Relaxed point defects in KHC5O4S2 (P21/c)

Each is one defect in a periodic cell, named by the atoms that it adds and removes. Nearby atoms may have rearranged, and its site needn't be the most stable one. Unless it was free, the lattice is the bulk crystal's, which may come from another functional.

One K vacancy (C60H12K11O48S24, net moment 0.9 μB), relaxed in r2SCAN:
155
Lattice="8.854 0 0.0565 17.7079 12.0343 0.113 1.2824 0 22.6243" pbc="T T T"
C 13.161 3.614 0.633
C 13.14 7.61 0.62
C 21.975 11.673 0.672
S 11.52 3.222 1.091
S 11.502 7.194 1.083
S 20.326 11.252 1.061
S 5.526 3.174 1.75
S 14.37 7.155 1.782
S 23.166 11.211 1.862
C 11.959 2.463 2.599
C 11.947 6.466 2.605
O 18.437 10.003 2.631
C 20.721 10.461 2.557
C 4.417 2.445 2.874
O 9.66 2.356 2.925
O 9.64 6.239 2.933
C 13.267 6.448 2.924
C 22.028 10.442 2.924
C 19.513 9.864 3.197
C 10.752 2.004 3.352
C 10.761 5.973 3.362
C 5.084 1.958 4.135
C 13.96 5.928 4.149
C 22.683 9.841 4.134
K 8.182 4.134 4.249
K 16.994 8.292 4.238
O 15.168 6.216 4.269
O 19.651 9.194 4.305
O 23.894 10.064 4.268
O 10.907 1.261 4.406
O 6.22 2.407 4.353
O 10.942 5.257 4.431
H 3.071 1.14 4.587
H 20.69 9.161 4.633
H 11.988 5.195 4.699
O 4.45 1.154 4.882
O 21.978 9.154 4.943
O 13.3 5.237 4.982
O 9.376 3.28 6.556
O 18.164 7.269 6.563
O 18.164 11.205 6.59
H 10.682 3.231 6.801
H 19.485 7.208 6.818
H 19.221 11.177 6.783
O 11.743 3.297 7.037
O 11.684 7.262 7.001
K 5.71 2.228 7.111
K 23.293 10.334 7.076
O 20.548 11.23 7.102
K 14.54 6.284 7.196
O 7.491 0.164 7.329
O 7.537 4.311 7.271
O 16.339 8.321 7.286
C 8.745 4.015 7.374
C 17.542 8.011 7.384
C 26.409 11.967 7.491
C 11.956 4.053 8.068
C 20.759 8.038 8.075
C 20.794 12.02 8.063
O 4.22 0.323 8.335
O 13.043 8.318 8.395
C 9.458 0.528 8.516
O 13.092 4.332 8.456
C 9.472 4.571 8.56
C 18.277 8.559 8.573
C 1.931 0.549 8.732
C 10.799 4.587 8.839
C 19.606 8.575 8.848
S 8.391 1.284 9.671
S 8.406 5.32 9.708
S 17.22 9.309 9.73
S 11.282 1.335 10.258
S 11.296 5.365 10.32
S 20.111 9.344 10.329
C 9.662 1.742 10.785
C 9.67 5.769 10.837
C 18.49 9.75 10.855
C 9.398 2.354 11.968
C 18.231 10.364 12.036
C 18.255 6.379 12.073
S 7.766 2.751 12.478
S 16.621 6.775 12.582
S 16.603 10.769 12.551
S 10.65 2.81 13.108
S 19.508 6.836 13.214
S 19.492 10.822 13.169
C 8.247 3.528 13.96
C 17.104 7.557 14.062
C 25.949 11.551 14.083
C 9.575 3.553 14.252
C 18.423 11.575 14.313
O 14.805 3.766 14.394
C 18.431 7.583 14.355
O 14.808 7.788 14.439
O 23.655 11.788 14.47
C 7.083 0.045 14.736
C 7.085 4.054 14.723
C 15.942 8.081 14.824
C 1.428 0.096 15.392
C 10.283 4.105 15.449
K 4.455 1.802 15.485
O 11.486 3.797 15.581
K 13.312 5.813 15.563
C 19.138 8.136 15.551
K 22.166 9.83 15.633
O 20.338 11.82 15.636
O 20.339 7.821 15.687
O 7.285 0.819 15.76
O 16.137 4.821 15.81
O 16.138 8.852 15.851
H 8.338 0.891 16
H 8.334 4.893 15.997
H 17.189 8.928 16.094
O 9.653 0.844 16.261
O 9.65 4.848 16.263
O 18.506 8.885 16.361
O 5.675 2.807 17.754
O 14.523 6.808 17.839
O 23.369 10.847 17.907
H 6.984 2.842 18.035
H 15.833 6.847 18.116
H 24.678 10.883 18.187
O 8.034 2.765 18.292
O 3.832 1.744 18.399
O 16.884 6.772 18.367
O 25.728 10.807 18.442
C 5.033 2.05 18.546
K 10.838 3.742 18.502
O 12.683 5.74 18.484
O 21.529 9.772 18.54
C 13.885 6.045 18.629
K 19.697 7.759 18.599
K 19.683 11.765 18.563
C 22.731 10.079 18.692
C 8.223 1.988 19.317
C 17.078 5.985 19.383
C 17.066 10.014 19.398
C 5.728 1.485 19.746
O 9.353 1.692 19.709
C 14.586 5.468 19.819
O 18.21 5.69 19.769
O 18.197 9.715 19.782
C 23.427 9.496 19.881
C 7.05 1.462 20.065
C 15.91 5.445 20.128
C 15.896 9.471 20.138
S 4.634 0.745 20.868
S 13.501 4.704 20.937
S 22.337 8.713 20.983
S 7.501 0.692 21.561
S 16.374 4.652 21.608
S 16.357 8.658 21.609
C 5.865 0.28 22.022
C 14.741 4.236 22.084
C 14.718 8.241 22.08
